Relaxed crystal structures

Pb4Zr3TiO12 (I4mm), relaxed in r2SCANh:
{"group": "I4mm", "cell": {"a": 8.131, "c": 8.533}, "sites": [["Pb", "8c", 0.2383, 0.2383, 0], ["Zr", "2a", 0, 0, 0.2905], ["Zr", "4b", 0, 0.5, 0.284], ["Ti", "2a", 0, 0, 0.7744], ["O", "2a", 0, 0, 0.0601], ["O", "2a", 0, 0, 0.5708], ["O", "4b", 0, 0.5, 0.0537], ["O", "8d", 0.2404, 0, 0.821], ["O", "8d", 0.2511, 0, 0.3279]]}

PbZrO4 (P21212), relaxed in r2SCANh:
{"group": "P2_12_12", "cell": {"a": 5.248, "b": 5.062, "c": 5.754}, "sites": [["Zr", "2a", 0, 0, 0.9575], ["Pb", "2b", 0, 0.5, 0.4426], ["O", "4c", 0.1904, 0.2745, 0.15], ["O", "4c", 0.3167, 0.7331, 0.3318]]}

PbZrO4 (I41/a), relaxed in PBEsol:
{"group": "I4_1/a", "origin": 2, "cell": {"a": 5.2, "c": 10.701}, "sites": [["Pb", "4a", 0, 0.25, 0.125], ["Zr", "4b", 0, 0.25, 0.625], ["O", "16f", 0.2169, 0.0279, 0.7798]]}

CaPbZr2O6 (P1), relaxed in r2SCANh:
{"group": "P1", "cell": {"a": 8.191, "b": 8.19, "c": 8.185, "alpha": 89.26, "beta": 89.26, "gamma": 89.25}, "sites": [["Ca", "1a", 0, 0, 0], ["Ca", "1a", 0.0043, 0.4937, 0.4986], ["Ca", "1a", 0.4994, 0.5012, -0.0008], ["Ca", "1a", 0.5028, -0.0058, 0.9981], ["Pb", "1a", -0.0033, 0.4845, -0.0094], ["Pb", "1a", 0.4905, 0.4946, 0.4874], ["Pb", "1a", 0.4965, -0.0124, 0.4908], ["Pb", "1a", 0.9883, -0.0067, 0.4929], ["Zr", "1a", 0.2238, 0.722, 0.7272], ["Zr", "1a", 0.2265, 0.2202, 0.726], ["Zr", "1a", 0.2269, 0.7266, 0.2225], ["Zr", "1a", 0.2305, 0.225, 0.2224], ["Zr", "1a", 0.7254, 0.7185, 0.7278], ["Zr", "1a", 0.7306, 0.7247, 0.2226], ["Zr", "1a", 0.7247, 0.2232, 0.7289], ["Zr", "1a", 0.7271, 0.2243, 0.2208], ["O", "1a", 0.1632, 0.9648, 0.7562], ["O", "1a", 0.1667, 0.4681, 0.251], ["O", "1a", 0.1804, 0.7356, 0.4684], ["O", "1a", 0.1738, 0.2398, 0.9688], ["O", "1a", 0.2384, 0.4641, 0.6801], ["O", "1a", 0.2567, 0.6609, 0.9691], ["O", "1a", 0.2561, 0.9688, 0.1639], ["O", "1a", 0.2443, 0.1737, 0.4685], ["O", "1a", 0.469, 0.7364, 0.675], ["O", "1a", 0.4683, 0.1628, 0.7566], ["O", "1a", 0.4716, 0.6761, 0.2411], ["O", "1a", 0.4718, 0.2528, 0.1588], ["O", "1a", 0.6656, 0.4636, 0.7613], ["O", "1a", 0.6674, 0.7492, 0.9687], ["O", "1a", 0.679, 0.2364, 0.4684], ["O", "1a", 0.6741, 0.9683, 0.24], ["O", "1a", 0.7411, 0.9636, 0.6785], ["O", "1a", 0.754, 0.6606, 0.4676], ["O", "1a", 0.7571, 0.1593, 0.9679], ["O", "1a", 0.742, 0.4693, 0.1725], ["O", "1a", 0.9691, 0.6715, 0.7395], ["O", "1a", 0.967, 0.2498, 0.6662], ["O", "1a", 0.9722, 0.7583, 0.1621], ["O", "1a", 0.972, 0.176, 0.2384]]}

CaPbZr2O6 (Pmc21), relaxed in r2SCANh:
{"group": "Pmc2_1", "cell": {"a": 8.15, "b": 5.738, "c": 5.79}, "sites": [["Ca", "2a", 0, 0.7465, 0.05], ["Pb", "2b", 0.5, 0.7631, 1.0331], ["Zr", "4c", 0.2411, 0.2513, 0.0084], ["O", "2a", 0, 0.8484, 0.4604], ["O", "2b", 0.5, 0.7022, 0.4702], ["O", "4c", 0.19, 0.4618, 0.2845], ["O", "4c", 0.2729, 0.0517, 0.6939]]}

Pb5Zr2Ti3O15 (Pmm2), relaxed in r2SCANh:
{"group": "Pmm2", "cell": {"a": 3.977, "b": 19.703, "c": 4.345}, "sites": [["Pb", "1a", 0, 0, 0], ["Pb", "2g", 0, 0.2095, -0.0004], ["Pb", "2g", 0, 0.4034, -0.0023], ["Zr", "2h", 0.5, 0.1049, 0.4396], ["Ti", "1d", 0.5, 0.5, 0.4456], ["Ti", "2h", 0.5, 0.3066, 0.4461], ["O", "1b", 0, 0.5, 0.3549], ["O", "1c", 0.5, 0, 0.3571], ["O", "1d", 0.5, 0.5, 0.8439], ["O", "2g", 0, 0.1051, 0.3394], ["O", "2g", 0, 0.3064, 0.3537], ["O", "2h", 0.5, 0.1039, 0.8889], ["O", "2h", 0.5, 0.2109, 0.3477], ["O", "2h", 0.5, 0.3062, 0.8452], ["O", "2h", 0.5, 0.4034, 0.3435]]}

Pb5Zr2Ti3O15 (Pmm2), relaxed in PBEsol:
{"group": "Pmm2", "cell": {"a": 3.975, "b": 19.701, "c": 4.29}, "sites": [["Pb", "1a", 0, 0, 0], ["Pb", "2g", 0, 0.2097, 0.0002], ["Pb", "2g", 0, 0.4034, -0.0012], ["Zr", "2h", 0.5, 0.1049, 0.4428], ["Ti", "1d", 0.5, 0.5, 0.4517], ["Ti", "2h", 0.5, 0.3066, 0.4522], ["O", "1b", 0, 0.5, 0.3672], ["O", "1c", 0.5, 0, 0.3672], ["O", "1d", 0.5, 0.5, 0.8602], ["O", "2g", 0, 0.1051, 0.3461], ["O", "2g", 0, 0.3064, 0.366], ["O", "2h", 0.5, 0.104, 0.9003], ["O", "2h", 0.5, 0.2107, 0.358], ["O", "2h", 0.5, 0.3064, 0.8612], ["O", "2h", 0.5, 0.4034, 0.3545]]}
